Relaxed structures: I4/mmm Ba2SnO4(001) on Fddd SrN6(011)

6 cells of Ba2SnO4(001) on 2 of SrN6(011), with [010] along [01-1]; the film is strained by −1.1% and −1.8% in the plane and +1.3% along its normal. The learned potential PET-MAD placed the film on the substrate, for up to three pairs of terminations. DFT then relaxed up to 6 Å on each side of the interface, with the rest of the substrate held and the rest of the film rigid, and the same atoms of each slab alone.

The interface (36 Ba, 120 N, 72 O, 18 Sn and 20 Sr atoms), relaxed in r2SCAN+rVV10:
266
Lattice="0 8.1949 0 -12.2098 0 0 0 0 53.76" pbc="T T F"
N -11.638 3.419 7.166
N -5.533 3.419 7.166
N -11.258 7.518 7.178
N -5.153 7.518 7.178
N -10.655 2.915 7.516
N -4.55 2.915 7.516
N -6.134 7.008 7.526
N -0.029 7.008 7.526
N -9.641 2.421 7.885
N -3.536 2.421 7.885
N -7.146 6.509 7.889
N -1.042 6.509 7.889
Sr -7.616 3.967 8.655
Sr -1.511 3.967 8.655
Sr -9.175 8.065 8.653
Sr -3.07 8.065 8.653
N -7.017 1.387 9.144
N -0.912 1.387 9.144
N -9.778 5.483 9.138
N -3.673 5.483 9.138
N -6.107 0.883 9.673
N -0.002 0.883 9.673
N -10.684 4.977 9.672
N -4.579 4.977 9.672
N -11.301 0.357 10.188
N -5.196 0.357 10.188
N -11.592 4.448 10.19
N -5.487 4.448 10.19
N -8.268 3.553 11.203
N -2.163 3.553 11.203
N -8.523 7.644 11.2
N -2.418 7.644 11.2
N -9.157 3.008 11.732
N -3.052 3.008 11.732
N -7.633 7.102 11.73
N -1.528 7.102 11.73
N -10.046 2.49 12.289
N -3.941 2.49 12.289
N -6.742 6.588 12.289
N -0.638 6.588 12.289
Sr -6.105 4.051 12.754
Sr 0 4.051 12.754
Sr -10.684 8.148 12.754
Sr -4.579 8.148 12.754
N -6.742 1.514 13.219
N -0.638 1.514 13.219
N -10.046 5.611 13.219
N -3.941 5.611 13.219
N -7.631 0.981 13.778
N -1.526 0.981 13.778
N -9.157 5.079 13.778
N -3.053 5.079 13.778
N -8.52 0.425 14.312
N -2.415 0.425 14.312
N -8.269 4.522 14.312
N -2.164 4.522 14.312
N -11.572 3.595 15.293
N -5.467 3.595 15.293
N -11.321 7.692 15.293
N -5.216 7.692 15.293
N -10.684 3.038 15.827
N -4.579 3.038 15.827
N -6.105 7.136 15.827
N 0 7.136 15.827
N -9.795 2.506 16.386
N -3.69 2.506 16.386
N -6.994 6.604 16.386
N -0.889 6.604 16.386
Sr -7.631 4.066 16.851
Sr -1.526 4.066 16.851
Sr -9.157 8.164 16.851
Sr -3.053 8.164 16.851
N -6.994 1.529 17.317
N -0.889 1.529 17.317
N -9.795 5.627 17.317
N -3.69 5.627 17.317
N -6.105 0.997 17.875
N 0 0.997 17.875
N -10.684 5.094 17.875
N -4.579 5.094 17.875
N -11.321 0.44 18.41
N -5.216 0.44 18.41
N -11.572 4.538 18.41
N -5.467 4.538 18.41
N -8.269 3.611 19.39
N -2.164 3.611 19.39
N -8.52 7.708 19.39
N -2.415 7.708 19.39
N -9.157 3.054 19.925
N -3.053 3.054 19.925
N -7.631 7.151 19.925
N -1.526 7.151 19.925
N -10.046 2.522 20.483
N -3.941 2.522 20.483
N -6.742 6.619 20.483
N -0.638 6.619 20.483
Sr -6.105 4.082 20.949
Sr 0 4.082 20.949
Sr -10.684 8.179 20.949
Sr -4.579 8.179 20.949
N -6.747 1.537 21.349
N -10.011 5.632 21.389
N -3.959 5.64 21.391
N -0.644 1.542 21.453
N -7.622 1.005 21.91
N -3.065 5.123 21.939
N -1.538 1.028 22.019
N -9.13 5.138 21.985
N -8.498 0.447 22.451
N -2.171 4.578 22.461
N -2.432 0.508 22.566
N -8.245 4.634 22.564
N -5.543 3.502 23.475
N -11.581 3.646 23.479
N -11.3 7.613 23.451
N -5.158 7.705 23.504
N -4.609 3.018 23.99
N -10.643 3.157 23.984
N -6.045 7.167 24.043
N -0.049 7.204 23.988
N -3.68 2.556 24.531
N -9.705 2.669 24.485
N -1.001 6.796 24.528
N -6.934 6.65 24.61
Sr -1.575 4.152 24.944
Sr -9.123 8.179 24.902
Sr -7.598 4.151 25.203
Sr -3.053 0.096 25.31
N -3.521 5.735 25.727
N -1.058 1.745 25.814
N -7.315 1.605 25.867
N -9.58 5.761 25.892
N -12.183 1.267 25.968
N -4.428 5.049 26.047
N -6.314 1.029 26.126
N -10.695 5.375 26.06
N -11.15 0.795 26.17
N -11.766 4.99 26.245
N -5.339 0.46 26.389
N -5.308 4.365 26.385
O -2.986 0.079 28.615
O -7.252 4.177 28.704
O -2.973 4.157 28.688
O -11.177 0.029 28.833
O -7.242 0.05 28.75
Ba -5.093 2.208 28.795
O -11.158 4.13 28.834
Ba -0.969 6.204 28.842
Ba -5.133 6.29 28.789
Ba -9.196 2.097 28.861
Ba -0.982 2.131 28.88
Ba -9.188 6.215 28.915
O -5.088 0.094 30.689
Sn -3.06 0.081 30.734
O -5.097 4.197 30.692
O -3.072 6.234 30.731
Sn -7.131 0.083 30.794
O -1.038 0.072 30.815
O -7.114 2.134 30.776
O -3.069 2.126 30.751
Sn -7.134 4.177 30.785
Sn -3.057 4.184 30.753
O -1.027 4.178 30.838
O -7.113 6.222 30.806
Sn -11.202 0.061 30.866
O -9.163 0.081 30.912
O -11.203 2.108 30.875
Sn -11.195 4.157 30.867
O -9.157 4.167 30.901
O -11.206 6.205 30.878
O -3.095 0.075 32.843
Ba -9.146 2.123 32.804
Ba -5.083 2.128 32.759
Ba -1.053 2.118 32.791
O -3.099 4.181 32.847
Ba -9.147 6.216 32.809
Ba -5.083 6.228 32.759
Ba -1.053 6.222 32.788
O -11.235 0.06 32.937
O -7.065 0.085 32.88
O -11.215 4.157 32.938
O -7.072 4.168 32.879
O -9.163 2.123 35.428
O -5.093 2.123 35.428
O -1.023 2.123 35.428
O -9.163 6.221 35.428
O -5.093 6.221 35.428
O -1.023 6.221 35.428
Ba -11.197 0.074 35.539
Ba -7.128 0.074 35.539
Ba -3.058 0.074 35.539
Ba -11.197 4.172 35.539
Ba -7.128 4.172 35.539
Ba -3.058 4.172 35.539
O -9.161 0.074 37.517
O -5.091 0.074 37.517
O -1.021 0.074 37.517
O -11.199 2.123 37.518
Sn -9.163 2.123 37.518
O -7.129 2.123 37.518
Sn -5.093 2.123 37.518
O -3.059 2.123 37.518
Sn -1.024 2.123 37.518
O -9.161 4.172 37.517
O -5.091 4.172 37.517
O -1.021 4.172 37.517
O -11.199 6.221 37.518
Sn -9.163 6.221 37.518
O -7.129 6.221 37.518
Sn -5.093 6.221 37.518
O -3.059 6.221 37.518
Sn -1.024 6.221 37.518
Ba -11.198 0.074 39.497
Ba -7.128 0.074 39.497
Ba -3.058 0.074 39.497
Ba -11.198 4.172 39.497
Ba -7.128 4.172 39.497
Ba -3.058 4.172 39.497
O -9.163 2.123 39.608
O -5.093 2.123 39.608
O -1.023 2.123 39.608
O -9.163 6.221 39.608
O -5.093 6.221 39.608
O -1.023 6.221 39.608
O -11.198 0.079 42.139
O -7.128 0.079 42.139
O -3.058 0.079 42.139
O -11.198 4.176 42.139
O -7.128 4.176 42.139
O -3.058 4.176 42.139
Ba -9.166 2.123 42.252
Ba -5.096 2.123 42.252
Ba -1.026 2.123 42.252
Ba -9.166 6.221 42.252
Ba -5.096 6.221 42.252
Ba -1.026 6.221 42.252
Sn -11.199 0.076 44.227
O -9.164 0.075 44.224
Sn -7.129 0.076 44.227
O -5.094 0.075 44.224
Sn -3.059 0.076 44.227
O -1.024 0.075 44.224
O -11.199 2.125 44.227
O -7.129 2.125 44.227
O -3.059 2.125 44.227
Sn -11.199 4.174 44.227
O -9.164 4.173 44.224
Sn -7.129 4.174 44.227
O -5.094 4.173 44.224
Sn -3.059 4.174 44.227
O -1.024 4.173 44.224
O -11.199 6.222 44.227
O -7.129 6.222 44.227
O -3.059 6.222 44.227
Ba -9.163 2.123 46.203
Ba -5.093 2.123 46.203
Ba -1.023 2.123 46.203
Ba -9.163 6.221 46.203
Ba -5.093 6.221 46.203
Ba -1.023 6.221 46.203
O -11.201 0.077 46.281
O -7.131 0.077 46.281
O -3.061 0.077 46.281
O -11.201 4.175 46.281
O -7.131 4.175 46.281
O -3.061 4.175 46.281

The strained slab of I4/mmm Ba2SnO4(001) alone (36 Ba, 72 O and 18 Sn atoms), relaxed in r2SCAN+rVV10:
126
Lattice="0 8.1949 0 -12.2098 0 0 0 0 30.72" pbc="T T F"
O -11.172 0.113 6.59
O -7.102 0.112 6.59
O -3.033 0.115 6.59
O -11.172 4.212 6.59
O -7.103 4.212 6.59
O -3.032 4.209 6.59
Ba -9.136 2.163 6.684
Ba -5.066 2.163 6.684
Ba -0.997 2.163 6.684
Ba -9.136 6.26 6.684
Ba -5.067 6.261 6.684
Ba -0.996 6.26 6.684
Sn -11.172 0.114 8.646
Sn -7.102 0.114 8.646
Sn -3.032 0.114 8.646
O -0.997 0.114 8.65
O -11.171 2.162 8.647
O -7.102 2.162 8.647
O -3.033 2.162 8.649
Sn -11.172 4.211 8.646
Sn -7.102 4.211 8.646
O -5.067 4.211 8.65
Sn -3.032 4.211 8.646
O -11.172 6.26 8.648
O -7.102 6.26 8.649
O -3.031 6.26 8.646
O -9.137 0.114 8.65
O -5.067 0.113 8.65
O -9.137 4.211 8.65
O -0.997 4.21 8.65
Ba -9.137 2.162 10.629
Ba -5.067 2.162 10.629
Ba -0.997 2.162 10.629
Ba -9.137 6.259 10.629
Ba -5.067 6.259 10.629
Ba -0.997 6.26 10.629
O -11.172 0.114 10.733
O -7.102 0.115 10.733
O -3.032 0.113 10.733
O -11.172 4.211 10.733
O -7.102 4.21 10.733
O -3.032 4.212 10.733
O -9.136 2.161 13.27
O -5.066 2.161 13.27
O -0.996 2.161 13.27
O -9.136 6.259 13.27
O -5.066 6.259 13.27
O -0.996 6.259 13.27
Ba -11.171 0.113 13.381
Ba -7.101 0.113 13.381
Ba -3.031 0.113 13.381
Ba -11.171 4.21 13.381
Ba -7.101 4.21 13.381
Ba -3.031 4.21 13.381
O -9.134 0.113 15.359
O -5.064 0.113 15.359
O -0.994 0.113 15.359
O -11.172 2.161 15.36
Sn -9.136 2.161 15.36
O -7.102 2.161 15.36
Sn -5.066 2.161 15.36
O -3.032 2.161 15.36
Sn -0.997 2.161 15.36
O -9.134 4.21 15.359
O -5.064 4.21 15.359
O -0.994 4.21 15.359
O -11.172 6.259 15.36
Sn -9.136 6.259 15.36
O -7.102 6.259 15.36
Sn -5.066 6.259 15.36
O -3.032 6.259 15.36
Sn -0.997 6.259 15.36
Ba -11.171 0.113 17.339
Ba -7.101 0.113 17.339
Ba -3.031 0.113 17.339
Ba -11.171 4.21 17.339
Ba -7.101 4.21 17.339
Ba -3.031 4.21 17.339
O -9.136 2.161 17.45
O -5.066 2.161 17.45
O -0.996 2.161 17.45
O -9.136 6.259 17.45
O -5.066 6.259 17.45
O -0.996 6.259 17.45
O -11.171 0.117 19.981
O -7.101 0.117 19.981
O -3.032 0.117 19.981
O -11.171 4.215 19.981
O -7.101 4.215 19.981
O -3.032 4.215 19.981
Ba -9.139 2.161 20.094
Ba -5.069 2.161 20.094
Ba -0.999 2.161 20.094
Ba -9.139 6.259 20.094
Ba -5.069 6.259 20.094
Ba -0.999 6.259 20.094
Sn -11.172 0.114 22.069
O -9.137 0.113 22.067
Sn -7.102 0.114 22.069
O -5.067 0.113 22.067
Sn -3.032 0.114 22.069
O -0.998 0.113 22.067
O -11.172 2.163 22.069
O -7.102 2.163 22.069
O -3.032 2.163 22.069
Sn -11.172 4.212 22.069
O -9.137 4.211 22.067
Sn -7.102 4.212 22.069
O -5.067 4.211 22.067
Sn -3.032 4.212 22.069
O -0.998 4.211 22.067
O -11.172 6.26 22.069
O -7.102 6.26 22.069
O -3.032 6.26 22.069
Ba -9.136 2.162 24.045
Ba -5.066 2.162 24.045
Ba -0.996 2.162 24.045
Ba -9.136 6.259 24.045
Ba -5.066 6.259 24.045
Ba -0.996 6.259 24.045
O -11.174 0.115 24.124
O -7.104 0.115 24.124
O -3.034 0.115 24.124
O -11.174 4.213 24.124
O -7.104 4.213 24.124
O -3.034 4.213 24.124
